Relaxed structures from a DFT study of a Si dangling bond (backed by three Si) near the interface of HfO2 on Si(001)

They can include metastable forms and reference structures, such as a clean host or a free molecule. Learned potentials proposed many of the starting structures, and made any amorphous part.

A periodic cell (H3Hf39O90Si104, charge -1), relaxed in r2SCAN:
236
Lattice="10.8885 0 0 0 10.8885 0 -0.3885 -0.5417 31.6355" pbc="T T T"
O 1.348 9.354 0.15
O 1.2 4.152 0.269
Si 7.649 8.389 0.377
Si 0.17 10.477 0.389
Si 5.383 10.728 0.432
Si 2.41 3.072 0.537
Si 10.873 5.19 0.642
Si 7.46 3.18 0.734
Si 5.84 4.973 0.713
Si 2.409 8.224 0.681
Si 1.241 1.313 1.673
Si 9.34 9.477 1.691
Si 6.556 1.343 1.853
Si 9.315 4.029 1.927
Si 3.986 4.103 1.919
Si 6.706 6.797 1.887
Si 3.945 9.508 1.873
Si 1.151 6.75 1.958
Si 8.032 -0.018 3.114
Si 10.738 2.605 3.146
Si 2.562 0.018 3.173
Si 5.295 8.128 3.225
Si 10.642 8.154 3.199
Si 5.231 2.664 3.285
Si 2.598 5.444 3.264
Si 8.061 5.476 3.294
Si 9.37 1.305 4.547
Si 1.206 4.018 4.531
Si 1.169 9.525 4.521
Si 6.68 9.517 4.529
Si 3.886 1.319 4.628
Si 6.64 4.068 4.578
Si 3.924 6.806 4.62
Si 9.396 6.808 4.655
Si 5.303 -0.04 5.922
Si 10.715 -0.034 5.931
Si 8.018 2.691 5.911
Si 10.772 5.402 5.931
Si 2.531 8.169 5.92
Si 2.539 2.699 5.958
Si 5.282 5.421 5.957
Si 8.002 8.172 5.951
Si 1.177 1.335 7.298
Si 6.653 1.333 7.295
Si 3.915 4.059 7.322
Si 9.382 4.055 7.273
Si 1.217 6.777 7.313
Si 6.647 6.8 7.297
Si 3.921 9.501 7.277
Si 9.366 9.508 7.325
Si 2.564 -0.022 8.627
Si 8.029 5.433 8.621
Si 8.003 -0.021 8.687
Si 5.29 2.69 8.669
Si 10.726 2.708 8.657
Si 2.571 5.425 8.698
Si 5.266 8.139 8.652
Si 10.726 8.134 8.673
Si 3.897 1.323 10.017
Si 9.377 1.358 10.027
Si 1.193 4.05 10.05
Si 6.674 4.09 9.987
Si 9.368 6.76 10.035
Si 1.227 9.508 10.004
Si 6.611 9.494 10.03
Si 3.949 6.782 10.054
Si -0.117 0.002 11.356
Si 5.234 -0.035 11.392
Si 2.557 2.676 11.407
Si 8.035 2.761 11.361
Si 5.321 5.4 11.396
Si 10.741 5.423 11.423
Si 7.955 8.094 11.371
Si 2.576 8.157 11.384
Si 6.591 1.434 12.632
Si 9.368 9.496 12.596
Si 3.943 4.037 12.739
Si 1.209 1.332 12.821
Si 9.384 4.072 12.813
Si 6.64 6.735 12.829
Si 1.259 6.781 12.754
Si 3.894 9.491 12.813
Si 8.002 0.052 13.807
Si -0.168 8.175 13.985
Si 5.284 2.702 14.141
Si 2.676 5.436 14.122
Si 2.538 -0.042 14.225
Si -0.098 2.755 14.197
Si 8.031 5.392 14.232
Si 5.216 8.073 14.168
Si 6.694 9.595 15.146
Si 9.261 1.326 15.299
Si 9.527 6.779 15.438
Si 1.179 9.36 15.491
Si 3.97 1.309 15.576
Si 6.606 4.038 15.61
Si 1.328 4.147 15.552
Si 3.864 6.778 15.685
Si 8.138 8.346 16.418
Si 10.366 10.598 16.538
Si 5.575 -0.009 16.746
Si 7.699 2.302 16.778
Si 0.456 5.992 16.769
Si 2.923 2.983 16.896
Si 2.093 7.755 16.952
Si 5.139 5.234 17.091
O 9.19 9.501 17.192
O 6.657 1.114 17.326
O 7.005 7.659 17.326
O 4.049 4.027 17.593
O 10.591 0.446 18.008
H 8.399 2.845 17.969
O 5.045 9.897 17.974
O -0.009 5.434 18.228
O 2.371 2.346 18.31
O 5.751 5.769 18.528
Hf 5.976 8.007 19.01
Hf 9.226 10.238 19.279
Hf 0.981 1.405 19.44
O 7.71 8.995 19.406
O 1.647 10.313 19.549
O 3.913 7.878 19.584
Hf 3.646 9.968 19.654
O 10.565 2.849 19.781
O 8.567 6.167 19.84
O 8.069 0.895 19.866
O 4.301 1.048 19.923
Hf 10.107 4.872 19.94
O 5.95 3.011 20.008
Hf 3.918 3.161 20.152
O 10.103 8.753 20.29
Hf 6.808 4.967 20.409
O 2.462 4.554 20.47
O 8.48 3.783 20.615
O 5.459 9.726 20.61
Hf 6.223 0.888 20.746
O 6.506 7.144 20.742
O 10.466 0.389 20.772
O 4.796 5.063 21.027
O 2.065 1.968 21.062
Hf 3.314 6.61 21.108
Hf 8.374 7.855 21.154
Hf 9.187 2.023 21.349
O 0.331 5.28 21.532
Hf 0.844 9.585 21.456
O 1.5 7.649 21.573
O 2.939 10.065 21.613
O 7.589 9.906 21.885
O 7.29 1.947 22.153
O 4.034 2.88 22.21
Hf 1.647 3.805 22.259
O 4.396 7.652 22.321
O 9.122 6.351 22.41
O -0.247 2.826 22.549
O 6.882 4.954 22.469
O 5.234 0.476 22.631
Hf 3.192 0.875 22.703
Hf 5.672 9.102 22.719
O 10.154 8.737 22.837
O 3.02 5.425 22.918
Hf 0.144 6.768 22.983
Hf 5.004 4.523 23.188
O 7.394 7.966 23.241
O 1.049 -0.258 23.256
O 9.191 0.776 23.397
O 2.026 2.252 23.663
Hf 8.596 9.758 23.701
O 0.848 5.044 24.048
Hf 7.813 6.012 23.996
Hf 0.193 1.479 24.067
Hf 6.774 1.492 24.06
O 1.625 7.728 24.337
O 5.996 3.256 24.372
O 6.643 10.362 24.436
O 3.292 -0.251 24.467
O 5.704 5.99 24.5
O 4.949 8.584 24.738
O 9.922 6.66 24.83
Hf 2.607 5.986 24.926
O 3.65 4.23 25.079
O 8.532 4.423 25.196
Hf 1.651 9.585 25.235
O 0.233 2.859 25.525
O 5.109 1.353 25.568
Hf 10.499 4.804 25.749
O 8.845 9.616 25.694
O 0.717 0.403 25.784
O 7.976 1.515 25.754
O 7.633 7.038 25.835
Hf 4.79 10.282 25.857
Hf 5.656 7.255 26.081
Hf 4.357 2.991 26.402
O 1.397 5.647 26.529
O 3.644 6.822 26.481
Hf 9.395 7.773 26.553
O 0.336 8.712 26.717
Hf 7.778 3.291 26.821
O 3.054 9.484 26.76
O 5.917 4.187 26.883
O 6.219 9.202 27.037
Hf 7.995 -0.127 27.291
Hf 0.462 1.826 27.343
O 2.487 2.694 27.339
O 9.755 3.379 27.342
O 9.882 5.993 27.499
O 4.486 0.335 27.919
O 9.809 0.492 27.853
O 7.09 1.711 28.009
Hf 2.304 6.654 28.096
O 6.095 6.737 28.107
O 8.884 8.895 28.206
O 1.425 0.217 28.536
O 7.811 4.334 28.726
O 3.653 5.29 28.681
Hf -0.08 9.718 28.671
O 4.716 2.956 28.76
Hf 3.116 9.924 28.761
Hf 5.839 4.891 28.867
Hf 10.062 4.622 29.006
O 1.64 8.454 28.976
O 0.507 2.97 29.084
O 6.935 -0.435 29.173
Hf 2.482 3.618 29.153
O 1.177 5.361 29.172
Hf 6.376 8.487 29.164
Hf 5.623 1.169 29.264
O 4.399 8.486 29.266
O 7.496 7.367 30.485
O 10.214 10.229 30.507
O 4.463 0.01 30.667
O 2.769 2.426 30.732
O 5.371 4.864 30.791
H 7.284 2.294 30.892
O 9.766 5.109 30.909
H 2.672 7.002 31.162
O 6.11 9.035 31.587

A periodic cell (H3Hf39O90Si104, net moment 1 μB), relaxed in r2SCAN:
236
Lattice="10.8885 0 0 0 10.8885 0 -0.3885 -0.5417 31.6355" pbc="T T T"
O 1.342 9.352 0.153
O 1.202 4.151 0.267
Si 7.646 8.384 0.373
Si 0.169 10.479 0.393
Si 5.371 10.716 0.424
Si 2.414 3.074 0.533
Si 10.876 5.19 0.645
Si 7.457 3.178 0.727
Si 5.839 4.972 0.715
Si 2.404 8.22 0.679
Si 1.245 1.314 1.67
Si 9.337 9.476 1.687
Si 6.549 1.338 1.839
Si 9.315 4.025 1.92
Si 3.985 4.104 1.92
Si 6.707 6.795 1.887
Si 3.94 9.501 1.872
Si 1.151 6.747 1.961
Si 8.027 -0.019 3.106
Si 10.739 2.603 3.141
Si 2.563 0.017 3.169
Si 5.295 8.125 3.222
Si 10.641 8.152 3.196
Si 5.23 2.659 3.279
Si 2.599 5.443 3.265
Si 8.063 5.472 3.289
Si 9.369 1.303 4.538
Si 1.205 4.016 4.527
Si 1.171 9.523 4.517
Si 6.68 9.516 4.524
Si 3.888 1.316 4.623
Si 6.641 4.064 4.57
Si 3.926 6.804 4.618
Si 9.397 6.804 4.651
Si 5.305 -0.041 5.916
Si 10.714 -0.036 5.923
Si 8.02 2.689 5.904
Si 10.773 5.4 5.927
Si 2.534 8.169 5.918
Si 8.002 8.169 5.943
Si 2.54 2.696 5.951
Si 5.284 5.417 5.95
Si 1.178 1.332 7.289
Si 6.656 1.33 7.288
Si 3.916 4.056 7.312
Si 9.384 4.051 7.267
Si 1.22 6.774 7.306
Si 6.649 6.796 7.289
Si 3.927 9.501 7.274
Si 9.367 9.505 7.315
Si 2.566 -0.022 8.619
Si 8.029 5.429 8.614
Si 5.272 8.136 8.646
Si 8.006 -0.024 8.677
Si 5.292 2.688 8.657
Si 10.728 2.703 8.651
Si 2.574 5.421 8.689
Si 10.728 8.131 8.662
Si 3.901 1.323 10.007
Si 9.379 1.353 10.019
Si 1.196 4.047 10.04
Si 6.674 4.085 9.977
Si 3.952 6.779 10.043
Si 9.372 6.756 10.023
Si 1.229 9.504 9.991
Si 6.62 9.491 10.025
Si -0.113 -0.005 11.345
Si 8.033 2.754 11.348
Si 5.241 -0.034 11.38
Si 2.56 2.677 11.398
Si 5.323 5.399 11.384
Si 10.739 5.416 11.412
Si 7.97 8.09 11.366
Si 2.577 8.153 11.37
Si 6.595 1.431 12.626
Si 9.38 9.495 12.601
Si 3.953 4.034 12.731
Si 1.259 6.777 12.738
Si 1.211 1.326 12.803
Si 9.382 4.063 12.798
Si 6.65 6.728 12.811
Si 3.897 9.488 12.792
Si 8.001 0.047 13.806
Si -0.166 8.154 13.99
Si 5.289 2.699 14.136
Si 2.658 5.418 14.105
Si 5.242 8.087 14.136
Si 2.563 -0.028 14.204
Si -0.11 2.733 14.176
Si 8.022 5.373 14.219
Si 6.697 9.598 15.152
Si 9.254 1.32 15.297
Si 9.493 6.772 15.434
Si 1.324 4.101 15.532
Si 1.161 9.426 15.475
Si 3.979 1.312 15.569
Si 6.615 4.02 15.613
Si 3.956 6.725 15.633
Si 8.12 8.343 16.438
Si 10.335 -0.282 16.564
Si 5.565 -0.012 16.749
Si 0.364 5.879 16.749
Si 2.032 7.604 16.653
Si 7.701 2.288 16.79
Si 2.918 2.963 16.897
Si 5.156 5.2 17.103
O 9.185 9.489 17.201
O 6.654 1.103 17.331
O 6.977 7.655 17.327
O 4.037 4.022 17.572
O 10.569 0.447 18.022
H 8.405 2.832 17.976
O 5.004 9.896 17.957
O -0.013 5.417 18.247
O 2.353 2.328 18.296
O 5.733 5.762 18.531
Hf 5.952 8.007 19.021
Hf 9.21 10.239 19.302
O 7.694 8.994 19.398
Hf 0.977 1.406 19.459
O 3.856 7.891 19.528
O 1.648 10.294 19.521
Hf 3.651 10.001 19.686
O 10.557 2.846 19.786
O 8.559 6.156 19.841
O 8.069 0.905 19.881
O 4.315 1.062 19.924
O 5.957 3.018 20.023
Hf 10.095 4.864 19.979
Hf 3.924 3.17 20.193
O 10.091 8.75 20.298
Hf 6.808 4.96 20.434
O 2.461 4.558 20.476
O 5.459 9.717 20.61
O 8.484 3.781 20.658
O 6.493 7.137 20.734
O 10.47 0.383 20.78
Hf 6.229 0.889 20.768
O 4.794 5.066 21.038
O 2.068 1.969 21.067
Hf 3.308 6.619 21.112
Hf 8.36 7.853 21.16
Hf 9.189 2.014 21.381
O 0.335 5.285 21.546
Hf 0.838 9.587 21.47
O 1.499 7.653 21.569
O 2.926 10.077 21.618
O 7.593 9.913 21.879
O 7.286 1.945 22.178
O 4.028 2.888 22.231
Hf 1.651 3.815 22.282
O 4.393 7.676 22.3
O 9.123 6.359 22.407
O 6.881 4.955 22.485
O 5.223 0.47 22.635
O -0.239 2.833 22.556
Hf 3.18 0.873 22.734
Hf 5.675 9.115 22.741
O 10.166 8.749 22.845
O 3.019 5.447 22.921
Hf 0.146 6.777 22.995
Hf 4.998 4.54 23.21
O 7.397 7.973 23.232
O 1.06 -0.238 23.257
O 9.206 0.778 23.389
O 2.026 2.265 23.679
Hf 8.6 9.766 23.708
Hf 7.822 6.018 24.009
Hf 0.194 1.488 24.085
Hf 6.767 1.499 24.09
O 0.853 5.052 24.057
O 1.625 7.742 24.337
O 5.966 3.258 24.394
O 6.656 10.366 24.43
O 3.292 -0.246 24.484
O 5.713 6.004 24.504
O 4.952 8.595 24.742
O 9.923 6.667 24.833
Hf 2.606 6.006 24.941
O 3.65 4.253 25.081
O 8.535 4.43 25.206
Hf 1.649 9.589 25.259
O 0.239 2.871 25.536
O 5.115 1.346 25.587
O 8.854 9.628 25.696
O 0.719 0.411 25.792
O 7.984 1.527 25.756
Hf 10.506 4.815 25.763
O 7.641 7.056 25.832
Hf 4.778 10.283 25.885
Hf 5.664 7.265 26.091
Hf 4.374 3.009 26.397
O 1.401 5.672 26.541
O 3.652 6.84 26.485
Hf 9.4 7.783 26.564
O 0.34 8.719 26.726
Hf 7.792 3.3 26.843
O 3.048 9.496 26.78
O 5.933 4.2 26.888
O 6.22 9.207 27.042
Hf 8.004 -0.123 27.304
O 2.503 2.707 27.338
Hf 0.475 1.838 27.357
O 9.768 3.393 27.354
O 9.884 6.004 27.506
O 4.491 0.333 27.935
O 9.814 0.507 27.86
O 7.093 1.712 28.013
Hf 2.325 6.677 28.113
O 6.111 6.743 28.107
O 8.889 8.909 28.209
O 1.43 0.23 28.546
O 7.82 4.336 28.738
O 3.669 5.3 28.679
Hf -0.074 9.731 28.683
O 4.729 2.962 28.759
Hf 3.12 9.939 28.8
Hf 5.85 4.899 28.876
Hf 10.084 4.637 29.017
O 1.638 8.471 28.993
O 0.526 2.985 29.09
O 6.933 -0.433 29.181
Hf 2.502 3.63 29.153
O 1.193 5.378 29.177
O 4.382 8.459 29.246
Hf 6.365 8.489 29.173
Hf 5.631 1.176 29.272
O 7.493 7.362 30.481
O 10.213 10.241 30.514
O 4.438 -0.018 30.651
O 2.782 2.432 30.732
O 5.365 4.868 30.796
H 7.277 2.295 30.883
O 9.773 5.121 30.915
H 2.666 7 31.158
O 6.098 9.025 31.574

A periodic cell (H3Hf39O90Si104, charge +1), relaxed in r2SCAN:
236
Lattice="10.8885 0 0 0 10.8885 0 -0.3885 -0.5417 31.6355" pbc="T T T"
O 1.341 9.364 0.157
O 1.199 4.159 0.271
Si 7.645 8.391 0.377
Si 0.166 10.488 0.398
Si 5.367 10.72 0.424
Si 2.412 3.083 0.536
Si 10.873 5.198 0.646
Si 7.455 3.188 0.728
Si 5.835 4.98 0.718
Si 2.401 8.229 0.681
Si 1.242 1.324 1.673
Si 9.333 9.486 1.691
Si 6.544 1.347 1.836
Si 9.31 4.034 1.921
Si 3.982 4.116 1.924
Si 6.703 6.803 1.889
Si 3.936 9.51 1.874
Si 1.146 6.757 1.961
Si 8.022 -0.007 3.105
Si 10.735 2.614 3.14
Si 2.56 0.027 3.169
Si 5.292 8.135 3.222
Si 10.637 8.162 3.197
Si 5.227 2.669 3.277
Si 2.594 5.457 3.267
Si 8.061 5.482 3.289
Si 9.364 1.315 4.536
Si 1.199 4.028 4.525
Si 1.168 9.534 4.516
Si 6.675 9.527 4.521
Si 3.884 1.327 4.621
Si 6.638 4.074 4.569
Si 3.922 6.82 4.619
Si 9.392 6.815 4.65
Si 5.302 -0.029 5.914
Si 10.71 -0.025 5.918
Si 2.534 2.708 5.946
Si 8.016 2.702 5.903
Si 5.279 5.43 5.946
Si 10.768 5.411 5.926
Si 2.532 8.185 5.92
Si 7.997 8.181 5.939
Si 1.171 1.345 7.283
Si 6.653 1.342 7.284
Si 3.911 4.068 7.305
Si 9.376 4.064 7.269
Si 1.216 6.786 7.301
Si 6.642 6.81 7.283
Si 3.924 9.522 7.278
Si 9.362 9.516 7.308
Si 2.56 0.003 8.623
Si 5.286 2.703 8.65
Si 10.721 2.712 8.646
Si 8.018 5.445 8.612
Si 5.269 8.151 8.642
Si 8.003 -0.013 8.671
Si 2.57 5.432 8.682
Si 10.725 8.143 8.652
Si 3.903 1.35 10.012
Si 9.376 1.36 10.015
Si 1.192 4.056 10.03
Si 6.667 4.091 9.973
Si 3.949 6.79 10.032
Si 9.371 6.769 10.013
Si 1.224 9.515 9.98
Si 6.621 9.503 10.02
Si -0.113 0.002 11.337
Si 8.025 2.76 11.343
Si 5.242 -0.017 11.374
Si 2.555 2.71 11.411
Si 5.317 5.418 11.381
Si 10.725 5.416 11.396
Si 7.974 8.103 11.359
Si 2.575 8.165 11.355
Si 6.575 1.458 12.627
Si 9.363 9.525 12.599
Si 1.23 6.8 12.706
Si 1.208 1.335 12.791
Si 3.948 4.078 12.751
Si 9.373 4.066 12.791
Si 6.661 6.734 12.795
Si 3.893 9.5 12.773
Si 7.984 0.071 13.811
Si 10.689 8.149 13.971
Si 5.276 2.719 14.145
Si 2.595 5.468 14.134
Si 5.262 8.113 14.1
Si 2.575 -0.009 14.185
Si -0.124 2.723 14.159
Si 8.013 5.37 14.214
Si 6.709 9.596 15.152
Si 9.265 1.309 15.303
Si 9.485 6.758 15.432
Si 1.17 9.438 15.439
Si 1.31 4.056 15.531
Si 3.991 1.305 15.566
Si 6.634 4.003 15.62
Si 4.066 6.724 15.625
Si 2.019 7.483 16.36
Si 8.11 8.327 16.449
Si 10.325 10.58 16.575
Si 0.322 5.801 16.745
Si 5.567 -0.024 16.752
Si 7.716 2.27 16.807
Si 2.92 2.937 16.894
Si 5.182 5.156 17.119
O 9.182 9.468 17.197
O 6.658 1.091 17.329
O 6.95 7.644 17.315
O 4.026 4.016 17.545
O 4.988 9.888 17.944
O 10.573 0.422 18.019
H 8.407 2.822 17.997
O 2.337 2.304 18.274
O 0.017 5.458 18.277
O 5.73 5.745 18.535
Hf 5.944 7.998 19.038
Hf 9.208 10.23 19.316
O 7.696 8.98 19.384
Hf 0.982 1.4 19.473
O 3.838 7.88 19.503
O 1.648 10.278 19.51
Hf 3.65 10 19.695
O 10.558 2.842 19.768
O 8.559 6.137 19.835
O 8.073 0.902 19.879
O 4.327 1.053 19.92
O 5.969 3.01 20.026
Hf 10.098 4.855 20.004
Hf 3.939 3.159 20.236
O 10.091 8.738 20.3
O 2.468 4.545 20.484
Hf 6.818 4.943 20.456
O 5.464 9.693 20.597
O 8.497 3.772 20.688
O 6.497 7.12 20.733
O 10.474 0.374 20.778
Hf 6.236 0.865 20.776
O 2.078 1.96 21.069
O 4.8 5.054 21.052
Hf 3.305 6.607 21.118
Hf 8.363 7.845 21.166
Hf 9.191 1.997 21.398
Hf 0.839 9.575 21.477
O 0.343 5.278 21.556
O 1.502 7.643 21.569
O 2.926 10.067 21.616
O 7.6 9.905 21.866
O 7.285 1.927 22.185
O 4.038 2.873 22.253
Hf 1.655 3.81 22.299
O 4.395 7.673 22.29
O 9.129 6.352 22.403
O 6.888 4.944 22.498
O 5.219 0.443 22.63
O -0.231 2.824 22.552
Hf 3.175 0.852 22.754
O 10.174 8.745 22.846
Hf 5.678 9.105 22.753
O 3.023 5.444 22.926
Hf 0.15 6.772 23.006
Hf 5.004 4.538 23.231
O 7.406 7.969 23.228
O 1.069 -0.236 23.252
O 9.217 0.77 23.381
O 2.028 2.259 23.686
Hf 8.604 9.762 23.712
Hf 7.831 6.014 24.018
Hf 0.197 1.482 24.094
Hf 6.766 1.494 24.104
O 0.857 5.045 24.062
O 1.626 7.738 24.339
O 5.973 3.256 24.409
O 6.667 10.359 24.424
O 3.291 -0.259 24.492
O 5.722 6.005 24.508
O 4.958 8.592 24.743
O 9.924 6.663 24.834
Hf 2.609 6.003 24.953
O 3.657 4.251 25.086
O 8.54 4.428 25.209
Hf 1.648 9.578 25.277
O 0.243 2.866 25.541
O 5.114 1.337 25.585
O 8.865 9.626 25.696
O 0.719 0.404 25.794
O 7.992 1.525 25.753
Hf 10.51 4.81 25.771
O 7.646 7.058 25.832
Hf 4.776 10.276 25.897
Hf 5.67 7.263 26.1
Hf 4.38 3.004 26.404
O 1.404 5.672 26.547
O 3.656 6.841 26.488
Hf 9.404 7.78 26.573
O 0.346 8.71 26.735
Hf 7.795 3.3 26.85
O 3.049 9.492 26.79
O 5.935 4.201 26.892
O 6.223 9.204 27.042
Hf 8.01 -0.125 27.307
O 2.507 2.706 27.34
Hf 0.479 1.835 27.365
O 9.773 3.392 27.358
O 9.885 6 27.509
O 4.491 0.331 27.938
O 9.817 0.505 27.864
O 7.091 1.707 28.006
Hf 2.33 6.68 28.122
O 6.12 6.742 28.111
O 8.891 8.909 28.212
O 1.432 0.23 28.55
O 7.822 4.331 28.741
O 3.674 5.301 28.68
Hf -0.072 9.731 28.694
O 4.733 2.961 28.76
Hf 3.123 9.939 28.815
Hf 5.854 4.899 28.881
Hf 10.088 4.636 29.023
O 1.64 8.474 29.004
O 0.53 2.985 29.093
O 6.935 -0.434 29.182
Hf 2.506 3.631 29.156
O 1.197 5.379 29.181
O 4.383 8.454 29.245
Hf 6.367 8.488 29.178
Hf 5.633 1.175 29.273
O 7.494 7.366 30.487
O 10.208 10.249 30.519
O 4.431 -0.022 30.647
O 2.785 2.439 30.739
O 5.362 4.874 30.798
H 7.278 2.306 30.885
O 9.77 5.128 30.916
H 2.665 7.008 31.162
O 6.096 9.03 31.578

A periodic cell (H3Hf39O90Si104, charge +1), relaxed in r2SCAN:
236
Lattice="10.8885 0 0 0 10.8885 0 -0.3885 -0.5417 31.6355" pbc="T T T"
O 1.48 9.472 0.127
O 1.315 4.25 0.219
Si 7.747 8.464 0.374
Si 0.237 10.515 0.396
Si 5.587 10.868 0.522
Si 2.461 3.102 0.551
Si 0.057 5.239 0.627
Si 5.945 5.002 0.735
Si 2.53 8.33 0.676
Si 7.606 3.242 0.779
Si 1.295 1.371 1.7
Si 9.446 9.514 1.733
Si 4.082 4.129 1.918
Si 1.253 6.827 1.923
Si 6.801 6.86 1.884
Si 4.077 9.607 1.875
Si 6.731 1.434 1.966
Si 9.434 4.102 1.986
Si 8.18 0.04 3.186
Si 2.671 0.09 3.187
Si 10.843 2.676 3.204
Si 2.701 5.51 3.25
Si 5.407 8.206 3.237
Si 10.771 8.206 3.23
Si 5.343 2.739 3.337
Si 8.169 5.565 3.322
Si 9.5 1.37 4.616
Si 1.327 4.096 4.563
Si 6.754 4.153 4.619
Si 4.033 6.872 4.626
Si 1.296 9.592 4.555
Si 6.797 9.578 4.569
Si 3.994 1.386 4.663
Si 9.512 6.877 4.696
Si -0.037 0.034 5.984
Si 5.421 0.029 5.96
Si 2.66 2.777 5.996
Si 8.133 2.766 5.958
Si 0.002 5.472 5.977
Si 5.394 5.507 5.992
Si 2.663 8.236 5.96
Si 8.124 8.245 5.996
Si 1.308 1.412 7.348
Si 6.772 1.403 7.342
Si 9.504 4.122 7.329
Si 6.767 6.875 7.342
Si 4.057 9.57 7.332
Si 4.037 4.136 7.362
Si 1.343 6.849 7.361
Si 9.491 9.582 7.371
Si 2.695 0.055 8.677
Si 8.133 0.055 8.739
Si -0.032 2.779 8.719
Si 5.412 2.768 8.711
Si 8.145 5.507 8.672
Si -0.035 8.212 8.72
Si 5.413 8.218 8.72
Si 2.702 5.497 8.754
Si 6.791 4.161 10.04
Si 4.025 1.407 10.067
Si 9.51 1.426 10.092
Si 1.323 4.127 10.118
Si 9.496 6.836 10.079
Si 4.088 6.856 10.111
Si 1.356 9.585 10.056
Si 6.767 9.571 10.113
Si 0.029 0.077 11.432
Si 5.361 0.051 11.441
Si 8.16 2.838 11.408
Si 2.704 8.227 11.434
Si 2.695 2.756 11.482
Si -0.034 5.506 11.479
Si 5.457 5.478 11.468
Si 8.136 8.17 11.464
Si 6.716 1.52 12.678
Si 9.57 9.557 12.723
Si 4.068 4.13 12.829
Si 1.381 6.858 12.813
Si 1.348 1.413 12.904
Si 9.499 4.153 12.867
Si 6.806 6.799 12.896
Si 4.014 9.57 12.852
Si 8.127 0.12 13.833
Si 0.011 2.848 14.25
Si 5.436 2.802 14.209
Si 2.725 5.486 14.207
Si 0.056 8.24 14.165
Si 5.356 8.153 14.173
Si 2.692 0.03 14.307
Si 8.185 5.458 14.341
Si 6.823 9.656 15.162
Si 9.364 1.414 15.302
Si 4.124 1.399 15.611
Si 9.718 6.829 15.58
Si 6.742 4.111 15.727
Si 1.387 4.206 15.702
Si 4.044 6.816 15.668
Si 1.392 9.491 15.731
Si 8.268 8.403 16.428
Si 10.457 -0.168 16.572
Si 5.714 0.061 16.757
Si 7.841 2.355 16.846
Si 2.998 2.986 16.954
Si 5.17 5.278 17.123
Si 0.562 6.023 17.065
Si 2.428 7.76 17.134
O 9.291 9.587 17.202
O 6.835 1.125 17.358
O 7.141 7.738 17.368
O 4.034 4.132 17.588
O 10.54 0.645 18.022
H 8.572 2.861 18.034
O 5.128 9.963 17.966
O 2.505 2.258 18.365
O 0.054 5.566 18.542
O 5.601 5.995 18.563
O 3.214 8.143 18.608
Hf 5.965 8.083 18.916
Hf 9.225 10.319 19.226
O 7.599 9.16 19.437
O 1.533 10.385 19.449
Hf 0.935 1.527 19.466
Hf 3.509 10.086 19.532
O 5.919 3.356 19.59
O 8.408 6.236 19.743
O 8.021 0.898 19.904
O 4.497 0.964 20.002
O 10.605 3.003 19.986
Hf 4.085 3.048 20.205
Hf 9.976 5 20.192
O 10.041 8.777 20.174
O 2.44 4.23 20.44
Hf 6.677 5.028 20.389
O 5.159 9.38 20.489
O 10.397 0.441 20.735
O 8.377 3.816 20.666
O 6.405 7.258 20.823
Hf 6.3 0.337 20.852
O 2.05 1.764 21.131
O 4.686 4.979 21.11
Hf 8.384 7.842 21.109
Hf 2.827 6.158 21.192
Hf 9.038 2.025 21.363
Hf 0.753 9.586 21.398
O 0.6 5.331 21.538
O 1.351 7.665 21.544
O 2.826 10.035 21.503
O 7.382 9.766 21.877
O 4.032 7.432 22.035
O 7.074 1.798 22.085
O 9.167 6.164 22.17
O 4.198 2.633 22.265
Hf 1.502 3.528 22.257
O 6.81 4.882 22.458
Hf 5.487 8.586 22.523
O 10.502 2.776 22.625
O 5.214 0.005 22.698
Hf 3.214 0.713 22.736
O 9.948 8.628 22.694
O 2.91 5.155 22.931
Hf 0.091 6.729 23.026
O 7.398 7.842 23.213
O 9.064 0.648 23.253
Hf 4.98 4.366 23.259
O 0.856 10.443 23.264
O 1.928 2.061 23.65
Hf 8.482 9.648 23.694
O 0.729 4.931 24.041
Hf 7.736 5.923 23.956
Hf 0.057 1.321 24.09
Hf 6.702 1.441 24.068
O 1.563 7.561 24.324
O 5.589 5.975 24.405
O 3.122 10.418 24.41
O 6.183 3.266 24.494
O 4.995 8.528 24.572
O 9.786 6.601 24.746
O 6.759 -0.426 24.915
Hf 2.522 5.767 24.965
O 3.637 4.058 25.09
O 8.484 4.395 25.116
O 4.833 1.318 25.244
Hf 1.501 9.429 25.235
O 0.171 2.744 25.507
O 8.138 1.597 25.57
O 8.967 9.485 25.588
Hf 10.408 4.668 25.727
Hf 4.712 10.225 25.701
O 0.611 0.279 25.772
O 7.513 6.919 25.819
Hf 5.551 7.184 26.108
O 3.542 6.702 26.45
Hf 4.283 2.815 26.512
O 1.295 5.488 26.513
Hf 9.299 7.635 26.552
Hf 7.601 3.308 26.677
O 0.267 8.52 26.741
O 2.996 9.315 26.663
O 5.73 4.247 26.854
Hf 7.826 -0.153 26.954
O 6.044 9.098 26.974
Hf 0.308 1.744 27.341
O 9.605 3.289 27.284
O 2.371 2.657 27.363
O 6.662 1.657 27.492
O 9.773 5.872 27.452
O 4.262 0.393 27.766
O 9.632 0.401 27.756
Hf 2.117 6.55 28.085
O 8.712 8.794 28.121
O 5.961 6.761 28.153
O 1.265 0.132 28.462
O 7.668 4.237 28.65
Hf 2.962 9.825 28.587
O 4.621 2.948 28.747
Hf -0.274 9.675 28.651
O 3.496 5.275 28.765
O 6.917 -0.348 28.921
Hf 5.701 4.878 28.861
O 1.565 8.368 28.94
Hf 9.884 4.506 28.997
Hf 5.496 1.111 29.129
O 0.345 2.878 29.076
O 0.995 5.282 29.13
Hf 6.418 8.545 29.137
Hf 2.323 3.565 29.184
O 4.457 8.793 29.353
O 7.551 7.449 30.467
O 10.186 10.168 30.508
O 2.715 2.351 30.703
O 4.761 0.291 30.824
O 5.418 4.854 30.801
O 9.736 5.039 30.903
H 7.466 2.329 30.959
H 2.774 7.101 31.148
O 6.273 9.169 31.6
